Relaxed structures from a DFT study of these cases:
- a 2-atom Ti cluster on bare ZrN(100)
- a single Ti adatom on bare ZrN(100)
- a 3-atom Ti cluster on bare ZrN(100)
- a 4-atom Ti cluster on bare ZrN(100)
- a 5-atom Ti cluster on bare ZrN(100)
- a 6-atom Ti cluster on bare ZrN(100)

They can include metastable forms and reference structures, such as a clean host or a free molecule. Learned potentials proposed many of the starting structures, and made any amorphous part.

A slab (N52Ti6Zr52, net moment 0.9 μB), relaxed in PBEsol with the first 52 atoms held:
110
Lattice="11.6696 0 0 0 11.6696 0 0 0 25.4" pbc="T T F"
N 0 0 2
Zr 2.244 0.449 2
N 4.488 0.898 2
Zr 6.732 1.346 2
N 8.977 1.795 2
Zr 11.221 2.244 2
N 1.795 2.693 2
Zr 4.04 3.142 2
N 6.284 3.591 2
Zr 8.528 4.04 2
N 10.772 4.488 2
Zr 1.346 4.937 2
N 3.591 5.386 2
Zr 5.835 5.835 2
N 8.079 6.284 2
Zr 10.323 6.732 2
N 0.898 7.181 2
Zr 3.142 7.63 2
N 5.386 8.079 2
Zr 7.63 8.528 2
N 9.874 8.977 2
Zr 0.449 9.425 2
N 2.693 9.874 2
Zr 4.937 10.323 2
N 7.181 10.772 2
Zr 9.425 11.221 2
Zr 0 0 4.289
N 2.244 0.449 4.289
Zr 4.488 0.898 4.289
N 6.732 1.346 4.289
Zr 8.977 1.795 4.289
N 11.221 2.244 4.289
Zr 1.795 2.693 4.289
N 4.04 3.142 4.289
Zr 6.284 3.591 4.289
N 8.528 4.04 4.289
Zr 10.772 4.488 4.289
N 1.346 4.937 4.289
Zr 3.591 5.386 4.289
N 5.835 5.835 4.289
Zr 8.079 6.284 4.289
N 10.323 6.732 4.289
Zr 0.898 7.181 4.289
N 3.142 7.63 4.289
Zr 5.386 8.079 4.289
N 7.63 8.528 4.289
Zr 9.874 8.977 4.289
N 0.449 9.425 4.289
Zr 2.693 9.874 4.289
N 4.937 10.323 4.289
Zr 7.181 10.772 4.289
N 9.425 11.221 4.289
N 1.798 2.696 6.483
N 10.77 4.486 6.483
Zr 7.641 8.509 6.542
Zr 4.926 10.342 6.542
Zr 2.241 0.457 6.616
N 4.491 0.897 6.588
Zr 6.726 1.36 6.551
N 8.964 1.785 6.595
Zr 11.211 2.231 6.587
Zr 4.05 3.143 6.62
N 6.284 3.591 6.635
Zr 8.518 4.038 6.62
Zr 1.357 4.95 6.587
N 3.603 5.396 6.595
Zr 5.841 5.822 6.551
N 8.076 6.284 6.588
Zr 10.326 6.725 6.616
N 0.899 7.194 6.596
Zr 3.132 7.63 6.552
N 5.387 8.084 6.583
N 9.875 8.975 6.606
Zr 0.449 9.425 6.555
N 2.693 9.876 6.606
N 7.18 10.767 6.583
Zr 9.435 11.221 6.552
N -0.001 11.656 6.596
Zr 1.782 2.715 8.707
Zr 10.786 4.466 8.707
Zr 5.39 8.113 8.724
Zr 7.177 10.738 8.724
Zr 4.55 0.848 8.82
N 6.741 1.305 8.836
Zr 8.937 1.715 8.831
N 11.204 2.219 8.781
Zr 6.284 3.591 8.84
N 1.363 4.962 8.781
Zr 3.63 5.466 8.831
N 5.826 5.876 8.837
Zr 8.017 6.334 8.82
Zr 0.933 7.24 8.832
Zr 9.852 8.997 8.772
Zr 2.715 9.854 8.772
Zr 11.634 11.611 8.832
N 2.232 0.459 8.88
N 4.038 3.155 8.861
N 8.529 4.026 8.861
N 10.335 6.723 8.879
N 3.163 7.669 8.864
N 7.612 8.536 8.864
N 0.449 9.425 8.856
N 4.955 10.315 8.864
N 9.405 11.181 8.863
Ti 11.352 2.484 10.724
Ti 1.214 4.698 10.724
Ti 2.164 0.939 10.784
Ti 3.666 3.049 10.778
Ti 8.902 4.131 10.778
Ti 10.404 6.244 10.784

A slab (N52Ti6Zr52, net moment 2.1 μB), relaxed in RPBE with the first 52 atoms held:
110
Lattice="11.6696 0 0 0 11.6696 0 0 0 25.4" pbc="T T F"
N 0 0 2
Zr 2.244 0.449 2
N 4.488 0.898 2
Zr 6.732 1.346 2
N 8.977 1.795 2
Zr 11.221 2.244 2
N 1.795 2.693 2
Zr 4.04 3.142 2
N 6.284 3.591 2
Zr 8.528 4.04 2
N 10.772 4.488 2
Zr 1.346 4.937 2
N 3.591 5.386 2
Zr 5.835 5.835 2
N 8.079 6.284 2
Zr 10.323 6.732 2
N 0.898 7.181 2
Zr 3.142 7.63 2
N 5.386 8.079 2
Zr 7.63 8.528 2
N 9.874 8.977 2
Zr 0.449 9.425 2
N 2.693 9.874 2
Zr 4.937 10.323 2
N 7.181 10.772 2
Zr 9.425 11.221 2
Zr 0 0 4.289
N 2.244 0.449 4.289
Zr 4.488 0.898 4.289
N 6.732 1.346 4.289
Zr 8.977 1.795 4.289
N 11.221 2.244 4.289
Zr 1.795 2.693 4.289
N 4.04 3.142 4.289
Zr 6.284 3.591 4.289
N 8.528 4.04 4.289
Zr 10.772 4.488 4.289
N 1.346 4.937 4.289
Zr 3.591 5.386 4.289
N 5.835 5.835 4.289
Zr 8.079 6.284 4.289
N 10.323 6.732 4.289
Zr 0.898 7.181 4.289
N 3.142 7.63 4.289
Zr 5.386 8.079 4.289
N 7.63 8.528 4.289
Zr 9.874 8.977 4.289
N 0.449 9.425 4.289
Zr 2.693 9.874 4.289
N 4.937 10.323 4.289
Zr 7.181 10.772 4.289
N 9.425 11.221 4.289
Zr 2.242 0.463 6.589
Zr 6.736 1.366 6.607
N 8.972 1.793 6.645
N 1.794 2.69 6.615
N 10.772 4.486 6.616
N 3.593 5.389 6.638
Zr 5.84 5.823 6.609
N 8.079 6.283 6.644
N 0.897 7.179 6.646
Zr 3.128 7.62 6.597
N 5.385 8.082 6.628
Zr 7.643 8.516 6.597
Zr 0.442 9.414 6.607
N 2.691 9.879 6.627
Zr 4.938 10.339 6.597
N 7.181 10.773 6.632
Zr 9.424 11.223 6.61
N 11.668 -0.001 6.654
N 4.489 0.906 6.661
Zr 11.212 2.248 6.69
Zr 4.039 3.149 6.718
N 6.285 3.594 6.669
Zr 8.526 4.038 6.709
Zr 1.346 4.933 6.683
Zr 10.33 6.72 6.701
N 9.876 8.969 6.657
Zr 5.378 8.124 8.811
Zr 2.709 9.89 8.814
Zr 7.166 10.75 8.82
N 2.248 0.39 8.9
Zr 4.507 0.846 8.899
N 6.726 1.307 8.934
Zr 8.928 1.696 8.945
N 11.213 2.223 8.95
Zr 1.822 2.587 8.924
N 1.354 4.942 8.911
Zr 3.645 5.473 8.926
N 5.834 5.899 8.928
Zr 8.002 6.358 8.934
Zr 0.952 7.275 8.937
Zr 9.854 9.014 8.899
Zr 0.006 11.604 8.889
N 4.034 3.152 8.995
Zr 6.271 3.59 8.968
N 8.524 4.034 8.964
Zr 10.781 4.479 8.97
N 10.335 6.731 8.963
N 3.166 7.673 8.961
N 7.6 8.551 8.961
N 0.471 9.443 8.983
N 4.934 10.331 9.003
N 9.398 11.19 8.985
Ti 1.422 4.854 10.907
Ti 11.245 2.303 10.973
Ti 3.753 3.25 10.956
Ti 8.579 4.045 10.96
Ti 10.341 6.641 10.965
Ti 10.799 4.432 12.015

A slab (N52Ti6Zr52, net moment 1.6 μB), relaxed in PBEsol with the first 52 atoms held:
110
Lattice="11.6696 0 0 0 11.6696 0 0 0 25.4" pbc="T T F"
N 0 0 2
Zr 2.244 0.449 2
N 4.488 0.898 2
Zr 6.732 1.346 2
N 8.977 1.795 2
Zr 11.221 2.244 2
N 1.795 2.693 2
Zr 4.04 3.142 2
N 6.284 3.591 2
Zr 8.528 4.04 2
N 10.772 4.488 2
Zr 1.346 4.937 2
N 3.591 5.386 2
Zr 5.835 5.835 2
N 8.079 6.284 2
Zr 10.323 6.732 2
N 0.898 7.181 2
Zr 3.142 7.63 2
N 5.386 8.079 2
Zr 7.63 8.528 2
N 9.874 8.977 2
Zr 0.449 9.425 2
N 2.693 9.874 2
Zr 4.937 10.323 2
N 7.181 10.772 2
Zr 9.425 11.221 2
Zr 0 0 4.289
N 2.244 0.449 4.289
Zr 4.488 0.898 4.289
N 6.732 1.346 4.289
Zr 8.977 1.795 4.289
N 11.221 2.244 4.289
Zr 1.795 2.693 4.289
N 4.04 3.142 4.289
Zr 6.284 3.591 4.289
N 8.528 4.04 4.289
Zr 10.772 4.488 4.289
N 1.346 4.937 4.289
Zr 3.591 5.386 4.289
N 5.835 5.835 4.289
Zr 8.079 6.284 4.289
N 10.323 6.732 4.289
Zr 0.898 7.181 4.289
N 3.142 7.63 4.289
Zr 5.386 8.079 4.289
N 7.63 8.528 4.289
Zr 9.874 8.977 4.289
N 0.449 9.425 4.289
Zr 2.693 9.874 4.289
N 4.937 10.323 4.289
Zr 7.181 10.772 4.289
N 9.425 11.221 4.289
Zr 2.245 0.464 6.535
N 1.795 2.688 6.545
N 10.773 4.485 6.542
Zr 3.129 7.619 6.541
Zr 7.644 8.517 6.54
Zr 0.444 9.412 6.548
Zr 4.938 10.339 6.537
N 4.49 0.903 6.601
Zr 6.734 1.367 6.551
N 8.971 1.79 6.588
Zr 11.213 2.247 6.61
Zr 4.037 3.151 6.641
N 6.285 3.596 6.613
Zr 8.527 4.038 6.627
Zr 1.349 4.933 6.606
N 3.594 5.392 6.578
Zr 5.838 5.824 6.55
N 8.076 6.285 6.58
Zr 10.33 6.721 6.624
N 0.899 7.181 6.584
N 5.386 8.085 6.575
N 9.877 8.973 6.596
N 2.694 9.878 6.573
N 7.179 10.773 6.578
Zr 9.423 11.223 6.551
N -0.001 11.665 6.593
Zr 5.38 8.119 8.715
Zr 2.705 9.891 8.717
Zr 7.171 10.753 8.723
N 2.249 0.384 8.8
Zr 4.508 0.853 8.788
N 6.732 1.307 8.832
Zr 8.927 1.696 8.827
N 11.212 2.224 8.833
Zr 1.824 2.586 8.799
Zr 6.276 3.598 8.849
N 8.532 4.035 8.849
Zr 10.777 4.464 8.823
N 1.348 4.942 8.801
Zr 3.646 5.47 8.815
N 5.836 5.905 8.825
Zr 8.001 6.364 8.813
Zr 0.95 7.274 8.818
N 3.165 7.672 8.848
Zr 9.857 9.018 8.781
Zr 0.01 11.608 8.776
N 4.033 3.157 8.884
N 10.336 6.723 8.861
N 7.601 8.554 8.853
N 0.471 9.442 8.869
N 4.934 10.333 8.874
N 9.4 11.194 8.871
Ti 1.376 4.851 10.745
Ti 11.321 2.325 10.809
Ti 3.718 3.233 10.781
Ti 8.59 4.106 10.805
Ti 10.362 6.567 10.808
Ti 10.755 4.317 11.756
